Relaxed structures: Al0.875Ga0.125As/AlAs on AlAs(110)

Each layer is strained to the substrate's lattice, and an alloy is one quasirandom cell.

A superlattice of the two layers (Al60As64Ga4), relaxed in r2SCAN:
128
Lattice="8.0115 0 0 0 11.33 0 0 0 32.0435" pbc="T T T"
Al 0 0 1.001
As 2.003 4.248 1.002
As 6.008 4.248 1.002
Al 0 5.665 1.002
Al 4.006 5.664 1.001
As 2.002 9.914 1.001
As 6.009 9.914 1.002
Al 4.005 11.328 1.002
As -0.001 1.416 3.004
As 4.006 1.417 3.002
Al 2.002 2.832 3.006
Al 6.009 2.832 3.006
As 0 7.082 3.004
As 4.005 7.081 3.003
Al 2.004 8.498 3.003
Al 6.007 8.495 3.003
Al 0.001 0.004 5.009
As 6.009 4.249 5.006
As 2.003 4.251 5.008
Al 4.007 5.666 5.006
Al 8.01 5.666 5.006
As 1.999 9.912 5.006
As 6.013 9.913 5.004
Ga 4.006 11.328 5.009
As 0 1.418 7.01
As 4.006 1.419 7.013
Al 2.002 2.833 7.008
Al 6.009 2.832 7.008
As 0.004 7.08 7.009
As 4.002 7.079 7.009
Al 2.004 8.501 7.01
Ga 6.007 8.498 7.009
Al 0.001 0 9.01
As 2.004 4.249 9.011
As 6.008 4.247 9.012
Al 4.007 5.665 9.012
Al 8.01 5.665 9.012
As 2.002 9.914 9.012
As 6.009 9.915 9.015
Al 4.005 11.326 9.01
As 4.006 1.417 11.011
As 8.01 1.416 11.014
Al 2.002 2.832 11.016
Al 6.009 2.832 11.016
As 0 7.082 11.015
As 4.005 7.08 11.014
Al 2.004 8.498 11.013
Al 6.007 8.494 11.013
Al 0.001 0.004 13.019
As 6.009 4.249 13.016
As 2.003 4.251 13.017
Al 4.007 5.666 13.016
Al 8.01 5.666 13.016
As 1.999 9.912 13.016
As 6.013 9.913 13.013
Ga 4.006 11.328 13.018
As 0 1.418 15.02
As 4.006 1.419 15.021
Al 2.003 2.833 15.017
Al 6.009 2.833 15.018
As 0.004 7.081 15.018
As 4.002 7.079 15.019
Al 2.004 8.502 15.021
Ga 6.007 8.498 15.019
Al 0.001 0 17.021
As 2.003 4.25 17.02
As 6.008 4.248 17.022
Al 4.007 5.666 17.023
Al 8.011 5.666 17.022
As 2.003 9.914 17.023
As 6.009 9.915 17.024
Al 4.005 11.328 17.02
As 0 1.416 19.024
As 4.006 1.416 19.023
Al 2.003 2.833 19.024
Al 6.009 2.833 19.024
As 0 7.081 19.025
As 4.006 7.081 19.025
Al 2.003 8.497 19.025
Al 6.009 8.496 19.024
Al 0 0 21.027
Al 4.006 0 21.027
As 2.003 4.248 21.027
As 6.009 4.248 21.028
Al 0 5.665 21.028
Al 4.006 5.665 21.028
As 2.003 9.914 21.027
As 6.009 9.914 21.026
As 0 1.416 23.03
As 4.006 1.416 23.03
Al 2.003 2.832 23.03
Al 6.009 2.832 23.03
As 0 7.081 23.03
As 4.006 7.081 23.03
Al 2.003 8.498 23.03
Al 6.009 8.498 23.03
Al 0 0 25.033
Al 4.006 0 25.033
As 2.003 4.249 25.033
As 6.009 4.249 25.033
Al 0 5.665 25.033
Al 4.006 5.665 25.033
As 2.003 9.914 25.033
As 6.009 9.914 25.033
As 0 1.416 27.036
As 4.006 1.416 27.036
Al 2.003 2.833 27.036
Al 6.009 2.832 27.036
As 0 7.081 27.036
As 4.006 7.081 27.036
Al 2.003 8.498 27.036
Al 6.009 8.498 27.036
Al 0 0 29.039
Al 4.006 0 29.04
As 2.003 4.248 29.039
As 6.009 4.248 29.039
Al 0 5.665 29.039
Al 4.006 5.665 29.039
As 2.003 9.914 29.039
As 6.009 9.914 29.039
As 0 1.416 31.042
As 4.006 1.416 31.043
Al 2.003 2.833 31.043
Al 6.009 2.832 31.042
As 0 7.081 31.042
As 4.006 7.081 31.042
Al 2.003 8.497 31.042
Al 6.009 8.497 31.042
